Relaxed structures from a DFT study of interstitial O in amorphous In-Zn oxide (In:Zn = 1:1)

They can include metastable forms and reference structures, such as a clean host or a free molecule. Learned potentials proposed many of the starting structures, and made any amorphous part.

A periodic cell (In36O91Zn36, charge -2), relaxed in HSE06:
163
Lattice="12.8149 0 0 0 12.8149 0 0 0 12.8149" pbc="T T T"
O 1.203 11.492 0.304
O 11.268 11.83 0.271
O 2.325 5.568 0.393
O 3.194 9.308 0.63
In 5.228 12.646 0.607
O 6.501 1.492 0.734
In 9.77 10.457 0.711
Zn 5.063 9.023 0.926
Zn 7.662 5.088 1.232
Zn 11.747 1.947 1.334
In 4.296 5.629 1.316
O 5.738 10.805 1.324
O 8.639 3.341 1.355
O 3.888 3.492 1.408
O 11.524 3.876 1.482
O 8.414 6.889 1.49
Zn 12.726 12.298 1.496
In 10.618 7.025 1.584
In 8.36 0.989 1.712
O 0.015 6.61 1.705
Zn 2.183 10.435 1.765
O 5.503 7.424 1.852
O 10.727 9.029 1.898
In 2.351 2.135 1.995
O 8.789 11.779 2.108
O 0.462 1.2 2.227
O 4.121 0.89 2.258
In 5.557 2.559 2.349
O 6.116 4.651 2.322
O 10.24 1.43 2.543
Zn 7.075 11.012 2.69
Zn 7.304 7.769 2.83
Zn 1.484 7.212 2.907
In 9.866 3.529 3.029
In 12.625 4.878 3.022
O 1.134 9.083 2.987
O 3.278 6.296 3.088
O 12.081 11.453 3.051
O 10.559 5.706 3.167
O 1.523 3.556 3.327
Zn 12.011 9.52 3.306
O 7.135 1.571 3.402
O 2.572 11.454 3.394
Zn 10.447 12.544 3.62
Zn 4.68 7.495 3.672
O 7.559 9.455 3.741
Zn 4.059 12.657 3.965
Zn 0.113 1.969 4.161
O 5.961 11.815 4.243
O 11.614 3.404 4.274
O 8.44 4.344 4.403
In 6.38 4.854 4.411
O 0.845 6.007 4.443
O 6.434 6.94 4.445
Zn 2.44 9.688 4.358
O 4.623 3.689 4.542
In 2.767 4.79 4.481
In 0.683 12.024 4.499
O 4.183 9.033 4.585
O 1.71 0.994 4.686
Zn 9.617 6.078 4.743
O 11.795 0.449 4.952
O 11.157 9.803 5.062
O 9.105 12.253 5.11
In 7.22 0.473 5.22
In 9.136 9.825 5.16
In 5.793 10.039 5.355
O 4.365 0.795 5.742
O 9.127 7.672 5.654
O 1.207 10.399 5.695
Zn 4.983 2.624 6.149
Zn 11.321 3.716 6.151
O 7.013 2.311 6.298
O 2.858 5.798 6.285
Zn 2.436 0.874 6.419
O 10.06 5.171 6.44
O 6.652 5.177 6.511
In 7.19 7.304 6.487
Zn 12.461 9.449 6.518
O 7.526 9.774 6.494
In 10.635 0.242 6.647
In 8.406 3.852 6.56
In 0.825 6.141 6.626
O 12.173 7.541 6.773
O 10.112 2.311 6.972
O 4.64 10.635 7.017
Zn 2.639 10.383 7.149
O 12.789 4.289 7.203
Zn 3.713 7.244 7.312
Zn 4.829 12.51 7.319
O 6.836 12.714 7.289
O 5.481 8.008 7.377
O 2.192 2.43 7.526
In 10.335 6.989 7.531
O 12.418 0.566 7.73
O 2.342 8.572 7.681
O 9.848 11.463 7.738
O 2.463 12.214 7.74
Zn 0.298 2.378 7.814
Zn 7.935 11.251 7.834
O 5.04 3.092 8.085
Zn 5.554 4.994 8.153
O 8.302 6.831 8.198
O 12.73 10.155 8.371
In 6.809 1.854 8.533
Zn 5.465 9.59 8.47
O 8.274 3.685 8.637
O 4.009 6.012 8.858
O 0.954 6.257 8.862
O 10.252 8.641 8.927
In 0.768 12.143 8.967
O 4.88 0.661 9.068
In 3.372 2.065 9.124
In 10.009 2.52 9.138
Zn 12.308 4.934 9.24
O 8.658 0.936 9.336
Zn 2.415 5.15 9.316
Zn 8.313 8.399 9.309
O 7.343 10.024 9.344
In 10.866 10.569 9.257
O 12.06 2.914 9.438
O 10.668 5.937 9.438
In 1.28 8.379 9.436
O 6.357 5.601 9.83
In 8.473 5.419 9.965
O 1.691 0.859 10.227
O 4.788 10.26 10.194
O 2.588 3.563 10.364
O 11.831 12.108 10.38
Zn 4.81 12.21 10.409
O 1.464 10.462 10.474
O 6.615 2.379 10.714
In 4.76 6.839 10.685
O 2.98 7.94 10.716
In 10.805 7.642 10.82
Zn 7.776 0.433 10.928
O 9.655 3.677 10.944
O 8.685 7.319 10.939
In 0.675 2.569 11.035
Zn 5.933 4.159 11.111
O 0.1 7.992 11.199
O 0.134 4.661 11.359
O 10.758 9.721 11.423
In 6.695 10.087 11.355
In 3.173 9.883 11.496
O 6.449 12.127 11.572
Zn 10.839 0.392 11.734
In 12.61 10.599 11.782
O 5.882 8.198 11.915
O 4.616 5.193 12.037
Zn 2.087 0.21 12.083
O 7.527 4.856 12.132
O 3.759 12.113 12.053
O 11.793 2.029 12.202
In 8.118 2.848 12.165
Zn 2.989 3.923 12.341
In 11.123 4.212 12.269
O 9.029 0.917 12.368
O 10.986 6.317 12.498
In 0.656 6.43 12.483
Zn 7.739 7.62 12.585
O 2.003 2.097 12.71
O 8.11 9.585 12.762

A periodic cell (In36O90Zn36), relaxed in r2SCAN:
162
Lattice="12.8149 0 0 0 12.8149 0 0 0 12.8149" pbc="T T T"
O 1.174 11.474 0.317
O 11.23 11.845 0.251
O 3.169 9.254 0.555
In 5.173 12.675 0.609
O 6.434 1.6 0.748
In 9.824 10.383 0.701
Zn 5.032 8.978 0.859
O 8.818 3.785 1.024
In 4.497 5.526 1.137
Zn 7.5 5.222 1.236
O 5.732 10.774 1.211
Zn 11.698 1.9 1.377
O 3.788 3.486 1.39
O 11.553 3.833 1.547
O 8.395 6.928 1.466
Zn 12.673 12.251 1.498
In 8.308 0.88 1.625
O 0.205 6.448 1.641
In 10.629 6.987 1.563
Zn 2.173 10.38 1.72
O 5.572 7.39 1.755
O 10.779 8.972 1.904
In 2.269 2.015 2.118
O 8.825 11.723 2.101
O 4.098 0.885 2.269
O 0.365 1.128 2.302
O 10.108 1.479 2.511
In 5.494 2.582 2.459
O 6.113 4.645 2.462
Zn 7.086 10.949 2.568
O 3.293 6.212 2.851
Zn 1.524 7.2 2.907
Zn 7.317 7.778 2.864
In 9.81 3.574 2.963
O 1.123 9.053 2.954
O 11.996 11.393 3.036
In 12.626 4.854 3.101
O 10.601 5.749 3.192
O 7.185 1.577 3.335
Zn 12.014 9.462 3.346
O 2.533 11.436 3.339
O 1.503 3.517 3.356
Zn 4.63 7.442 3.537
Zn 10.377 12.514 3.572
O 7.558 9.476 3.746
Zn 4.019 12.589 3.948
O 5.944 11.821 4.094
Zn 0.03 1.959 4.238
O 11.555 3.398 4.313
Zn 2.431 9.663 4.33
O 8.428 4.404 4.36
In 2.805 4.792 4.396
O 4.622 3.598 4.468
In 6.338 4.912 4.505
O 0.919 6.011 4.479
O 6.362 7.03 4.499
O 4.177 8.992 4.463
In 0.632 11.998 4.46
O 1.662 0.986 4.681
Zn 9.607 6.113 4.746
O 11.721 0.419 4.906
In 7.21 0.432 5.136
O 11.191 9.7 5.104
O 9.072 12.159 5.083
In 9.15 9.85 5.242
In 5.808 10.036 5.179
O 4.318 0.715 5.694
O 9.14 7.689 5.696
O 1.203 10.372 5.662
Zn 4.943 2.53 6.064
O 7.006 2.279 6.194
Zn 11.364 3.746 6.194
O 3.046 5.811 6.191
Zn 2.386 0.82 6.423
O 10.067 5.177 6.432
In 8.449 3.788 6.47
Zn 12.514 9.371 6.516
O 7.411 9.677 6.529
In 10.63 0.232 6.646
O 6.686 5.23 6.553
In 7.165 7.385 6.565
In 1.029 6.083 6.762
O 4.636 10.531 6.894
O 10.127 2.3 6.973
O 12.339 7.484 6.987
Zn 2.636 10.293 7.096
O 6.786 12.644 7.203
O 0.007 4.287 7.279
Zn 4.743 12.428 7.285
Zn 3.748 7.188 7.389
In 10.398 6.983 7.523
O 2.152 2.36 7.55
O 2.303 8.456 7.554
O 9.859 11.351 7.626
O 12.454 0.516 7.695
O 2.499 12.127 7.723
Zn 0.259 2.354 7.846
Zn 7.952 11.292 7.847
O 5.05 3.043 7.952
O 5.549 7.9 7.964
Zn 5.526 4.91 8.105
O 8.332 6.89 8.225
In 6.777 1.783 8.414
Zn 5.601 9.801 8.408
O 12.763 10.1 8.375
O 8.22 3.639 8.539
O 4.015 5.882 8.863
O 4.851 0.637 8.98
O 10.286 8.61 8.972
In 0.801 12.116 8.966
In 3.409 2.155 9.111
O 1.131 6.13 9.083
In 9.905 2.516 9.177
In 10.873 10.555 9.23
O 8.627 0.855 9.254
Zn 12.395 4.905 9.287
O 10.71 5.878 9.425
In 1.223 8.345 9.351
Zn 8.357 8.434 9.395
O 7.45 10.104 9.396
O 11.943 2.866 9.457
In 8.498 5.408 9.771
O 6.375 5.488 9.89
In 5.119 7.251 10.073
O 1.655 0.956 10.24
Zn 2.659 5.572 10.195
O 4.839 10.34 10.157
O 11.778 12.104 10.377
Zn 4.769 12.295 10.408
O 3.116 7.962 10.457
O 1.466 10.504 10.463
O 6.522 2.352 10.604
O 3.54 3.614 10.596
Zn 5.464 4.038 10.833
In 10.841 7.576 10.836
Zn 7.704 0.529 10.872
O 9.297 3.781 11.014
O 8.68 7.216 10.97
In 0.401 2.411 11.126
O 0.161 7.933 11.206
O 0.062 4.483 11.448
In 3.198 9.846 11.409
In 6.694 10.209 11.401
O 10.764 9.647 11.491
O 6.396 12.241 11.603
Zn 10.653 0.331 11.727
O 5.919 8.231 11.787
In 12.607 10.572 11.781
O 3.718 12.121 12.036
Zn 2.031 0.159 12.071
In 7.668 2.955 12.247
O 11.526 2 12.25
O 8.888 1.006 12.351
Zn 2.939 3.564 12.434
In 10.836 4.144 12.394
O 2.752 5.579 12.36
In 0.694 6.275 12.436
O 11.026 6.254 12.506
O 6.134 4.69 12.619
Zn 7.724 7.689 12.572
O 1.802 2.005 12.792
O 8.095 9.607 12.789
